Relaxed structures: SrPdP

In SrPdP, one P atom in 8 was replaced by S or As. All runs used one cell of 24 atoms, in which the atoms and the lattice relaxed.

SrPdP (P63/mmc), relaxed in vdW-DF3-opt1 (Quantum ESPRESSO):
{"group": "P6_3/mmc", "cell": {"a": 4.12, "c": 8.824}, "sites": [["P", "2c", "1/3", "2/3", 0.25], ["Pd", "2d", "1/3", "2/3", 0.75], ["Sr", "2a", 0, 0, 0]]}

SrPdP (P63/mmc), relaxed in HSE06 (our DFT code):
{"group": "P6_3/mmc", "cell": {"a": 4.128, "c": 8.943}, "sites": [["P", "2c", "1/3", "2/3", 0.25], ["Pd", "2d", "1/3", "2/3", 0.75], ["Sr", "2a", 0, 0, 0]]}

S substituting for P in SrPdP (P63/mmc), 1 in 8, relaxed in r2SCAN (our DFT code):
{"group": "P-6m2", "cell": {"a": 8.296, "c": 8.847}, "sites": [["P", "1e", "2/3", "1/3", 0], ["P", "3j", 0.1662, 0.3325, 0], ["P", "3k", 0.0023, 0.5012, 0.5], ["Pd", "1a", 0, 0, 0], ["Pd", "1f", "2/3", "1/3", 0.5], ["Pd", "3j", 0.5001, 0.0002, 0], ["Pd", "3k", 0.1697, 0.3393, 0.5], ["S", "1b", 0, 0, 0.5], ["Sr", "2h", "1/3", "2/3", 0.2508], ["Sr", "6n", 0.3336, 0.1668, 0.2521]]}

S substituting for P in SrPdP (P63/mmc), 1 in 8, relaxed in PBEsol (our DFT code):
{"group": "P-6m2", "cell": {"a": 8.21, "c": 8.779}, "sites": [["P", "1e", "2/3", "1/3", 0], ["P", "3j", 0.1663, 0.3327, 0], ["P", "3k", 0.002, 0.501, 0.5], ["Pd", "1a", 0, 0, 0], ["Pd", "1f", "2/3", "1/3", 0.5], ["Pd", "3j", 0.5001, 0.0002, 0], ["Pd", "3k", 0.1688, 0.3377, 0.5], ["S", "1b", 0, 0, 0.5], ["Sr", "2h", "1/3", "2/3", 0.2508], ["Sr", "6n", 0.3336, 0.1668, 0.2522]]}

S substituting for P in SrPdP (P63/mmc), 1 in 8, relaxed in vdW-DF3-opt1 (Quantum ESPRESSO):
{"group": "P-6m2", "cell": {"a": 8.269, "c": 8.722}, "sites": [["P", "1e", "2/3", "1/3", 0], ["P", "3j", 0.1663, 0.3326, 0], ["P", "3k", 0.0018, 0.5009, 0.5], ["Pd", "1a", 0, 0, 0], ["Pd", "1f", "2/3", "1/3", 0.5], ["Pd", "3j", 0.5, 0.0001, 0], ["Pd", "3k", 0.169, 0.3381, 0.5], ["S", "1b", 0, 0, 0.5], ["Sr", "2h", "1/3", "2/3", 0.2509], ["Sr", "6n", 0.3334, 0.1667, 0.2524]]}

S substituting for P in SrPdP (P63/mmc), 1 in 8, relaxed in HSE06 (our DFT code):
{"group": "P-6m2", "cell": {"a": 8.291, "c": 8.841}, "sites": [["P", "1e", "2/3", "1/3", 0], ["P", "3j", 0.1662, 0.3325, 0], ["P", "3k", 0.0033, 0.5016, 0.5], ["Pd", "1a", 0, 0, 0], ["Pd", "1f", "2/3", "1/3", 0.5], ["Pd", "3j", 0.5002, 0.0004, 0], ["Pd", "3k", 0.1693, 0.3386, 0.5], ["S", "1b", 0, 0, 0.5], ["Sr", "2h", "1/3", "2/3", 0.2508], ["Sr", "6n", 0.3335, 0.1667, 0.2522]]}

As substituting for P in SrPdP (P63/mmc), 1 in 8, relaxed in r2SCAN (our DFT code):
{"group": "P-6m2", "cell": {"a": 8.298, "c": 8.958}, "sites": [["As", "1b", 0, 0, 0.5], ["P", "1e", "2/3", "1/3", 0], ["P", "3j", 0.1665, 0.333, 0], ["P", "3k", 0.5015, 0.003, 0.5], ["Pd", "1a", 0, 0, 0], ["Pd", "1f", "2/3", "1/3", 0.5], ["Pd", "3j", 0.0001, 0.5, 0], ["Pd", "3k", 0.1727, 0.3453, 0.5], ["Sr", "2h", "1/3", "2/3", 0.2474], ["Sr", "6n", 0.3346, 0.1673, 0.2486]]}

As substituting for P in SrPdP (P63/mmc), 1 in 8, relaxed in PBEsol (our DFT code):
{"group": "P-6m2", "cell": {"a": 8.22, "c": 8.882}, "sites": [["As", "1b", 0, 0, 0.5], ["P", "1e", "2/3", "1/3", 0], ["P", "3j", 0.1665, 0.3329, 0], ["P", "3k", 0.5016, 0.0032, 0.5], ["Pd", "1a", 0, 0, 0], ["Pd", "1f", "2/3", "1/3", 0.5], ["Pd", "3j", 0.0001, 0.5001, 0], ["Pd", "3k", 0.1728, 0.3455, 0.5], ["Sr", "2h", "1/3", "2/3", 0.2473], ["Sr", "6n", 0.3346, 0.1673, 0.2484]]}

As substituting for P in SrPdP (P63/mmc), 1 in 8, relaxed in vdW-DF3-opt1 (Quantum ESPRESSO):
{"group": "P-6m2", "cell": {"a": 8.274, "c": 8.822}, "sites": [["As", "1b", 0, 0, 0.5], ["P", "1e", "2/3", "1/3", 0], ["P", "3j", 0.1665, 0.333, 0], ["P", "3k", 0.5014, 0.0029, 0.5], ["Pd", "1a", 0, 0, 0], ["Pd", "1f", "2/3", "1/3", 0.5], ["Pd", "3j", 0, 0.5, 0], ["Pd", "3k", 0.1722, 0.3444, 0.5], ["Sr", "2h", "1/3", "2/3", 0.2477], ["Sr", "6n", 0.3343, 0.1672, 0.2487]]}

As substituting for P in SrPdP (P63/mmc), 1 in 8, relaxed in HSE06 (our DFT code):
{"group": "P-6m2", "cell": {"a": 8.292, "c": 8.955}, "sites": [["As", "1b", 0, 0, 0.5], ["P", "1e", "2/3", "1/3", 0], ["P", "3j", 0.1665, 0.333, 0], ["P", "3k", 0.5017, 0.0034, 0.5], ["Pd", "1a", 0, 0, 0], ["Pd", "1f", "2/3", "1/3", 0.5], ["Pd", "3j", 0.0001, 0.5, 0], ["Pd", "3k", 0.1726, 0.3453, 0.5], ["Sr", "2h", "1/3", "2/3", 0.2471], ["Sr", "6n", 0.3348, 0.1674, 0.2483]]}
